Relaxed structures: CaAl2As2

One point defect at a time was put into CaAl2As2: As-on-Al antisite; Ca vacancy. The perfect cell has 65 atoms. Its lattice was held, and the atoms relaxed.

A neutral As-on-Al antisite in CaAl2As2 (R-3m), 65-atom cell, relaxed in r2SCAN:
{"group": "R3", "cell": {"a": 14.338, "c": 25.486}, "sites": [["Al", "3a", 0, 0, 0.8358], ["Al", "9b", 0.0215, 0.5889, 0.6011], ["Al", "9b", 0.0239, 0.5891, 0.5008], ["Al", "9b", 0.0498, 0.1787, 0.2682], ["Al", "9b", 0.0506, 0.179, 0.1672], ["Al", "9b", 0.0983, 0.355, 0.6013], ["Al", "9b", 0.1012, 0.3581, 0.5009], ["Al", "9b", 0.1794, 0.1292, 0.6017], ["Al", "9b", 0.1803, 0.1282, 0.5011], ["As", "3a", 0, 0, 0.1257], ["As", "3a", 0, 0, 0.6421], ["As", "3a", 0, 0, 0.9393], ["As", "9b", 0.0252, 0.5885, 0.3086], ["As", "9b", 0.0263, 0.5895, 0.7929], ["As", "9b", 0.0522, 0.1792, 0.4604], ["As", "9b", 0.0557, 0.1933, 0.9753], ["As", "9b", 0.1031, 0.3592, 0.7929], ["As", "9b", 0.1051, 0.3592, 0.3093], ["As", "9b", 0.1777, 0.1286, 0.3092], ["As", "9b", 0.1783, 0.1274, 0.7955], ["Ca", "3a", 0, 0, 0.3845], ["Ca", "9b", 0.025, 0.5905, 0.0515], ["Ca", "9b", 0.051, 0.1792, 0.7179], ["Ca", "9b", 0.1037, 0.3636, 0.0522], ["Ca", "9b", 0.1787, 0.1274, 0.0493]]}

A neutral As-on-Al antisite in CaAl2As2 (R-3m), 65-atom cell, relaxed in PBEsol:
{"group": "R3", "cell": {"a": 14.268, "c": 25.34}, "sites": [["Al", "3a", 0, 0, 0.8356], ["Al", "9b", 0.0219, 0.5894, 0.6013], ["Al", "9b", 0.0243, 0.5893, 0.5005], ["Al", "9b", 0.0497, 0.1788, 0.2685], ["Al", "9b", 0.0506, 0.1789, 0.1671], ["Al", "9b", 0.0988, 0.3553, 0.6013], ["Al", "9b", 0.1015, 0.3583, 0.5006], ["Al", "9b", 0.1796, 0.1291, 0.6019], ["Al", "9b", 0.1806, 0.1282, 0.5009], ["As", "3a", 0, 0, 0.125], ["As", "3a", 0, 0, 0.6427], ["As", "3a", 0, 0, 0.9393], ["As", "9b", 0.0253, 0.5885, 0.3094], ["As", "9b", 0.0264, 0.5895, 0.7922], ["As", "9b", 0.0523, 0.1791, 0.4597], ["As", "9b", 0.0552, 0.1917, 0.9761], ["As", "9b", 0.103, 0.3592, 0.7922], ["As", "9b", 0.1044, 0.3591, 0.3101], ["As", "9b", 0.1781, 0.1289, 0.31], ["As", "9b", 0.1783, 0.1274, 0.7944], ["Ca", "3a", 0, 0, 0.3844], ["Ca", "9b", 0.0249, 0.5904, 0.0515], ["Ca", "9b", 0.051, 0.1791, 0.7178], ["Ca", "9b", 0.1037, 0.3635, 0.0524], ["Ca", "9b", 0.179, 0.1276, 0.0496]]}

A neutral Ca vacancy in CaAl2As2 (R-3m), 65-atom cell, relaxed in r2SCAN:
{"group": "R-3", "cell": {"a": 14.338, "c": 25.486}, "sites": [["Al", "6c", 0, 0, 0.4492], ["Al", "18f", 0.0234, 0.5879, 0.2167], ["Al", "18f", 0.0272, 0.5906, 0.1155], ["Al", "18f", 0.0505, 0.1769, 0.8848], ["Al", "18f", 0.0513, 0.1802, 0.7833], ["As", "6c", 0, 0, 0.2568], ["As", "18f", 0.0252, 0.5896, 0.4098], ["As", "18f", 0.0252, 0.5901, 0.9238], ["As", "18f", 0.0514, 0.1798, 0.0767], ["As", "18f", 0.0522, 0.1797, 0.5912], ["Ca", "18f", 0.0318, 0.5911, 0.6666], ["Ca", "18f", 0.0518, 0.1799, 0.3329]]}

A neutral Ca vacancy in CaAl2As2 (R-3m), 65-atom cell, relaxed in PBEsol:
{"group": "R-3", "cell": {"a": 14.268, "c": 25.34}, "sites": [["Al", "6c", 0, 0, 0.449], ["Al", "18f", 0.0224, 0.5872, 0.2172], ["Al", "18f", 0.0272, 0.5905, 0.1155], ["Al", "18f", 0.0505, 0.1769, 0.8851], ["Al", "18f", 0.0513, 0.1801, 0.7832], ["As", "6c", 0, 0, 0.2576], ["As", "18f", 0.0251, 0.5901, 0.9245], ["As", "18f", 0.0253, 0.5897, 0.4091], ["As", "18f", 0.0511, 0.1789, 0.075], ["As", "18f", 0.0523, 0.1798, 0.5919], ["Ca", "18f", 0.0305, 0.5908, 0.6666], ["Ca", "18f", 0.0519, 0.1799, 0.3329]]}
